Relaxed structures from a DFT study of the ligand transfer O* + Hacnac → O-H* + acnac* (acnac = 4-iminopent-2-en-2-olate), which hands acnac to a top Zr atom (originally bonded to 6 O) on bare monoclinic ZrO2(-111)

They can include metastable forms and reference structures, such as a clean host or a free molecule. Learned potentials proposed many of the starting structures, and made any amorphous part.

A slab (C5H9NO73Zr36), relaxed in r2SCAN+rVV10 with the first 36 atoms held:
124
Lattice="11.9703 0 0 -4.9808 11.1149 0 0 0 27.5" pbc="T T F"
O 8.003 3.232 6
O 2.352 6.937 6
O -3.298 10.642 6
O 10.682 0.442 6.446
O 5.031 4.147 6.446
O -0.619 7.852 6.446
O 4.436 0.532 6.537
O -1.214 4.237 6.537
O 5.106 7.942 6.537
O 8.232 0.659 6.926
Zr 9.528 2.347 6.899
O 2.582 4.364 6.926
Zr 3.877 6.052 6.899
O -3.069 8.069 6.926
Zr -1.773 9.757 6.899
O 1.8 2.027 7.142
O 8.12 5.732 7.142
O 2.47 9.437 7.142
Zr 3.832 2.599 7.155
Zr -1.819 6.304 7.155
Zr 4.501 10.009 7.155
Zr 6.307 0.128 7.431
Zr 0.589 0.353 7.428
Zr 0.657 3.833 7.431
Zr 6.909 4.058 7.428
Zr 6.976 7.538 7.431
Zr 1.258 7.763 7.428
O 5.876 2.143 7.948
O 0.226 5.848 7.948
O 6.546 9.553 7.948
O -0.562 2.257 8.149
O 5.758 5.962 8.149
O 0.108 9.667 8.149
O 8.593 3.098 8.498
O 2.943 6.803 8.498
O -2.708 10.508 8.498
O 3.772 2.961 9.129
O -1.876 6.653 9.141
O 4.446 10.381 9.14
O 6.695 0.208 9.511
O 1.04 3.921 9.508
O 7.366 7.621 9.512
O 0.244 0.304 9.739
O 6.562 4.011 9.736
O 0.915 7.715 9.738
Zr 6.206 9.482 10.046
Zr 5.554 2.067 10.056
Zr -0.112 5.767 10.051
O 4.257 0.466 10.212
O -1.403 4.176 10.219
O 4.917 7.887 10.18
Zr -0.273 2.294 10.287
Zr 6.043 5.996 10.288
Zr 0.393 9.698 10.286
Zr 8.607 3.587 10.532
Zr 2.969 7.322 10.51
Zr -2.68 11.015 10.513
O 9.754 1.722 10.614
O 4.094 5.439 10.617
O -1.569 9.125 10.586
Zr 2.806 3.833 10.75
Zr 8.441 0.145 10.772
Zr -2.851 7.535 10.755
O 1.784 1.892 11.073
O 8.099 5.584 11.085
O 2.455 9.314 11.078
O 7.307 1.98 11.293
O 1.647 5.686 11.295
O -4.007 9.386 11.299
O 4.534 2.937 11.624
O -1.078 6.652 11.675
O 5.226 10.343 11.67
O -0.217 2.833 12.308
O 6.082 6.567 12.3
O 0.392 10.131 12.316
O 3.253 7.37 12.646
O 8.907 3.622 12.701
O -2.381 11.044 12.651
O 8.105 0.074 12.886
O 2.498 3.769 12.875
O -3.185 7.457 12.86
Zr 1.448 1.837 13.366
Zr 7.753 5.543 13.355
Zr 2.029 5.793 13.376
Zr 2.111 9.253 13.363
Zr -3.611 9.469 13.376
Zr 7.702 2.075 13.483
O 6.501 3.893 13.496
O 0.245 0.165 13.64
Zr 4.509 3.262 13.625
Zr 5.2 10.718 13.643
O 5.697 1.511 13.69
Zr -1.141 7.003 13.656
O 0.898 7.588 13.702
Zr -1.162 3.543 13.905
O 0.115 5.251 13.908
Zr 5.126 7.273 13.897
O 6.453 8.945 13.947
Zr -0.524 10.954 13.891
O 9.704 1.614 14.197
O 3.847 5.462 14.339
O -1.754 9.064 14.293
O 3.295 1.727 14.391
O -2.344 5.459 14.362
O 3.978 9.168 14.375
O 0.381 2.671 14.816
O 6.612 6.298 14.812
O 1.032 10.117 14.812
O 7.423 2.327 15.691
H 6.136 3.884 15.821
N 5.165 3.734 16.079
H 4.581 4.568 16.051
H 2.642 10.677 16.338
C 7.025 1.548 16.607
H 2.772 2.656 16.723
H 8.936 0.654 16.841
C 4.874 2.732 16.943
C 7.889 0.398 16.999
C 5.761 1.714 17.226
C 3.507 2.766 17.529
H 5.454 0.969 17.946
H 7.713 0.084 18.026
H 3.322 3.726 18.018
H 3.362 1.963 18.247

A slab (C5H9NO73Zr36), relaxed in r2SCAN+rVV10 with the first 36 atoms held:
124
Lattice="11.9703 0 0 -4.9808 11.1149 0 0 0 27.5" pbc="T T F"
O 8.003 3.232 6
O 2.352 6.937 6
O -3.298 10.642 6
O 10.682 0.442 6.446
O 5.031 4.147 6.446
O -0.619 7.852 6.446
O 4.436 0.532 6.537
O -1.214 4.237 6.537
O 5.106 7.942 6.537
O 8.232 0.659 6.926
Zr 9.528 2.347 6.899
O 2.582 4.364 6.926
Zr 3.877 6.052 6.899
O -3.069 8.069 6.926
Zr -1.773 9.757 6.899
O 1.8 2.027 7.142
O 8.12 5.732 7.142
O 2.47 9.437 7.142
Zr 3.832 2.599 7.155
Zr -1.819 6.304 7.155
Zr 4.501 10.009 7.155
Zr 6.307 0.128 7.431
Zr 0.589 0.353 7.428
Zr 0.657 3.833 7.431
Zr 6.909 4.058 7.428
Zr 6.976 7.538 7.431
Zr 1.258 7.763 7.428
O 5.876 2.143 7.948
O 0.226 5.848 7.948
O 6.546 9.553 7.948
O -0.562 2.257 8.149
O 5.758 5.962 8.149
O 0.108 9.667 8.149
O 8.593 3.098 8.498
O 2.943 6.803 8.498
O -2.708 10.508 8.498
O 3.772 2.961 9.128
O -1.876 6.653 9.141
O 4.445 10.381 9.14
O 6.695 0.208 9.511
O 1.04 3.921 9.508
O 7.366 7.621 9.512
O 0.244 0.304 9.739
O 6.562 4.011 9.736
O 0.915 7.714 9.738
Zr 6.206 9.482 10.046
Zr 5.554 2.067 10.056
Zr -0.111 5.767 10.05
O 4.257 0.466 10.212
O -1.403 4.176 10.219
O 4.917 7.886 10.18
Zr -0.273 2.294 10.287
Zr 6.043 5.996 10.288
Zr 0.393 9.698 10.286
Zr 8.607 3.587 10.532
Zr 2.969 7.322 10.51
Zr -2.68 11.016 10.513
O 9.754 1.722 10.615
O 4.094 5.439 10.617
O -1.569 9.125 10.587
Zr 2.805 3.833 10.749
Zr 8.441 0.145 10.772
Zr -2.851 7.535 10.755
O 1.784 1.892 11.073
O 8.099 5.583 11.085
O 2.455 9.314 11.077
O 7.307 1.98 11.293
O 1.647 5.686 11.295
O -4.007 9.387 11.299
O 4.534 2.937 11.624
O -1.078 6.652 11.675
O 5.226 10.342 11.67
O -0.217 2.834 12.307
O 6.082 6.567 12.3
O 0.392 10.131 12.316
O 3.253 7.37 12.646
O 8.907 3.622 12.701
O -2.382 11.044 12.65
O 8.104 0.073 12.886
O 2.498 3.769 12.874
O -3.185 7.457 12.859
Zr 1.448 1.837 13.366
Zr 7.753 5.543 13.355
Zr 2.029 5.793 13.376
Zr 2.111 9.253 13.363
Zr -3.611 9.469 13.376
Zr 7.702 2.075 13.483
O 6.501 3.893 13.496
O 0.245 0.165 13.64
Zr 4.509 3.263 13.625
Zr 5.2 10.718 13.643
O 5.697 1.511 13.69
Zr -1.141 7.003 13.656
O 0.898 7.588 13.702
Zr -1.162 3.543 13.905
O 0.115 5.251 13.909
Zr 5.126 7.273 13.897
O 6.453 8.945 13.947
Zr -0.523 10.954 13.891
O 9.704 1.614 14.197
O 3.848 5.462 14.338
O -1.754 9.064 14.293
O 3.295 1.727 14.39
O -2.343 5.459 14.362
O 3.978 9.168 14.375
O 0.381 2.671 14.816
O 6.612 6.298 14.812
O 1.031 10.117 14.812
O 7.423 2.326 15.693
H 6.137 3.882 15.821
N 5.165 3.734 16.079
H 4.582 4.568 16.05
H 2.647 10.678 16.336
C 7.024 1.548 16.608
H 2.771 2.652 16.721
H 8.935 0.656 16.851
C 4.873 2.731 16.942
C 7.887 0.398 17.001
C 5.759 1.714 17.226
C 3.504 2.766 17.527
H 5.451 0.97 17.947
H 7.706 0.079 18.026
H 3.317 3.728 18.012
H 3.36 1.966 18.248

A slab (C5H9NO73Zr36), relaxed in r2SCAN+rVV10 with the first 36 atoms held:
124
Lattice="11.9703 0 0 -4.9808 11.1149 0 0 0 27.5" pbc="T T F"
O 8.003 3.232 6
O 2.352 6.937 6
O -3.298 10.642 6
O 10.682 0.442 6.446
O 5.031 4.147 6.446
O -0.619 7.852 6.446
O 4.436 0.532 6.537
O -1.214 4.237 6.537
O 5.106 7.942 6.537
O 8.232 0.659 6.926
Zr 9.528 2.347 6.899
O 2.582 4.364 6.926
Zr 3.877 6.052 6.899
O -3.069 8.069 6.926
Zr -1.773 9.757 6.899
O 1.8 2.027 7.142
O 8.12 5.732 7.142
O 2.47 9.437 7.142
Zr 3.832 2.599 7.155
Zr -1.819 6.304 7.155
Zr 4.501 10.009 7.155
Zr 6.307 0.128 7.431
Zr 0.589 0.353 7.428
Zr 0.657 3.833 7.431
Zr 6.909 4.058 7.428
Zr 6.976 7.538 7.431
Zr 1.258 7.763 7.428
O 5.876 2.143 7.948
O 0.226 5.848 7.948
O 6.546 9.553 7.948
O -0.562 2.257 8.149
O 5.758 5.962 8.149
O 0.108 9.667 8.149
O 8.593 3.098 8.498
O 2.943 6.803 8.498
O -2.708 10.508 8.498
O 3.776 2.961 9.136
O -1.884 6.658 9.142
O 4.443 10.349 9.142
O 6.694 0.207 9.51
O 1.035 3.917 9.513
O 7.366 7.624 9.512
O 0.242 0.297 9.738
O 6.565 4.007 9.739
O 0.912 7.716 9.732
Zr 5.54 2.065 10.044
Zr -0.121 5.786 10.073
Zr 6.216 9.468 10.05
O 4.251 0.476 10.197
O -1.395 4.172 10.242
O 4.921 7.881 10.216
Zr -0.278 2.285 10.283
Zr 6.051 5.997 10.285
Zr 0.389 9.695 10.287
Zr 8.615 3.6 10.515
Zr 2.965 7.301 10.519
Zr -2.684 11.023 10.51
O 9.725 1.711 10.574
O 4.101 5.423 10.606
O -1.566 9.149 10.6
Zr 8.45 0.118 10.756
Zr 2.791 3.839 10.752
Zr -2.831 7.531 10.787
O 1.779 1.903 11.065
O 8.103 5.593 11.088
O 2.445 9.288 11.086
O 7.288 1.966 11.297
O 1.659 5.686 11.285
O -4.001 9.383 11.309
O 4.558 2.933 11.662
O -1.094 6.689 11.665
O 5.247 10.36 11.677
O -0.296 2.669 12.321
O 6.088 6.52 12.304
O 0.413 10.215 12.31
O 8.893 3.612 12.645
O -2.417 11.087 12.648
O 3.257 7.327 12.675
O 8.111 0.039 12.86
O 2.45 3.754 12.861
O -3.167 7.46 12.916
Zr 1.427 1.84 13.376
Zr 7.676 2.046 13.375
Zr 7.75 5.536 13.384
Zr 2.027 5.764 13.404
Zr 2.091 9.233 13.372
Zr -3.621 9.499 13.383
Zr 4.517 3.296 13.632
O 0.028 5.192 13.642
O 0.891 7.554 13.62
O 6.544 3.863 13.657
Zr -1.159 6.973 13.743
Zr 5.174 10.703 13.658
O 0.226 0.171 13.753
O 5.76 1.53 13.911
Zr -1.22 3.53 13.873
Zr 5.141 7.261 13.884
O 6.421 8.946 13.885
Zr -0.538 10.96 13.896
O 3.966 5.333 14.236
O 9.537 1.646 14.295
O -1.782 9.17 14.294
O 3.302 1.764 14.384
O -2.37 5.385 14.376
O 3.967 9.159 14.373
O 0.365 2.748 14.819
O 6.643 6.36 14.816
O 0.98 10.045 14.815
H 0.545 5.408 15.768
N 1.544 5.304 15.929
O -0.558 7.017 15.92
H 1.835 4.334 16
H 4.106 5.605 16.538
C 0.117 7.73 16.705
C 2.088 6.218 16.791
H -1.408 9.203 16.774
C 1.446 7.389 17.102
C -0.515 8.932 17.33
H 0.194 9.76 17.347
C 3.424 5.875 17.35
H 1.959 8.082 17.754
H 3.838 6.698 17.927
H 3.337 4.999 18
H -0.785 8.691 18.363
